Relaxed surfaces of HfZrN2 (I41/amd)

Miller indices refer to the conventional cell with roughly a = 4.5 Å, c = 9.1 Å. A slab's termination, or an adsorbate's site, needn't be the most stable one. Unless it was free, the lattice is the bulk crystal's, which may come from another functional.

A (001) slab (6 Hf, 12 N and 6 Zr atoms), relaxed in r2SCAN:
24
Lattice="4.556 0 0 0 4.556 0 0 0 26.4694" pbc="T T F"
N 2.278 0 7.513
N 0 2.278 7.459
Zr 0 0 7.671
Hf 2.278 2.278 7.661
N 2.278 2.278 9.75
N 0 0 9.828
Zr 0 2.278 9.849
Hf 2.278 0 9.856
Hf 0 0 12.054
N 2.278 0 12.12
Zr 2.278 2.278 12.059
N 0 2.278 12.182
N 0 0 14.287
N 2.278 2.278 14.349
Zr 2.278 0 14.41
Hf 0 2.278 14.416
Zr 0 0 16.621
N 0 2.278 16.642
Hf 2.278 2.278 16.614
N 2.278 0 16.72
Hf 2.278 0 18.809
Zr 0 2.278 18.799
N 0 0 19.011
N 2.278 2.278 18.956

A (100) slab (10 Hf, 20 N and 10 Zr atoms), relaxed in r2SCAN:
40
Lattice="4.556 0 0 0 9.1156 0 0 0 24.1121" pbc="T T F"
N 2.278 0.041 7.396
N 0 2.237 7.396
N 2.278 4.511 7.443
N 0 6.884 7.443
Hf 0 0.008 7.629
Hf 2.278 2.271 7.629
Zr 0 4.548 7.606
Zr 2.278 6.847 7.606
Zr 0 2.285 9.762
N 2.278 2.319 9.799
N 0 4.596 9.796
Hf 2.278 4.564 9.759
Hf 0 6.831 9.759
N 2.278 6.798 9.796
N 0 9.076 9.799
Zr 2.278 9.109 9.762
Hf 0 0.003 12.056
N 2.278 0.041 12.056
N 0 2.238 12.056
Hf 2.278 2.276 12.056
N 2.278 4.515 12.056
Zr 0 4.555 12.056
Zr 2.278 6.84 12.056
N 0 6.88 12.056
N 2.278 2.319 14.313
N 0 4.596 14.316
N 2.278 6.798 14.316
N 0 9.076 14.313
Zr 0 2.285 14.35
Hf 2.278 4.564 14.353
Hf 0 6.831 14.353
Zr 2.278 9.109 14.35
Hf 0 0.008 16.483
Hf 2.278 2.271 16.483
Zr 0 4.548 16.506
Zr 2.278 6.847 16.506
N 2.278 0.041 16.717
N 0 2.237 16.717
N 2.278 4.511 16.669
N 0 6.884 16.669
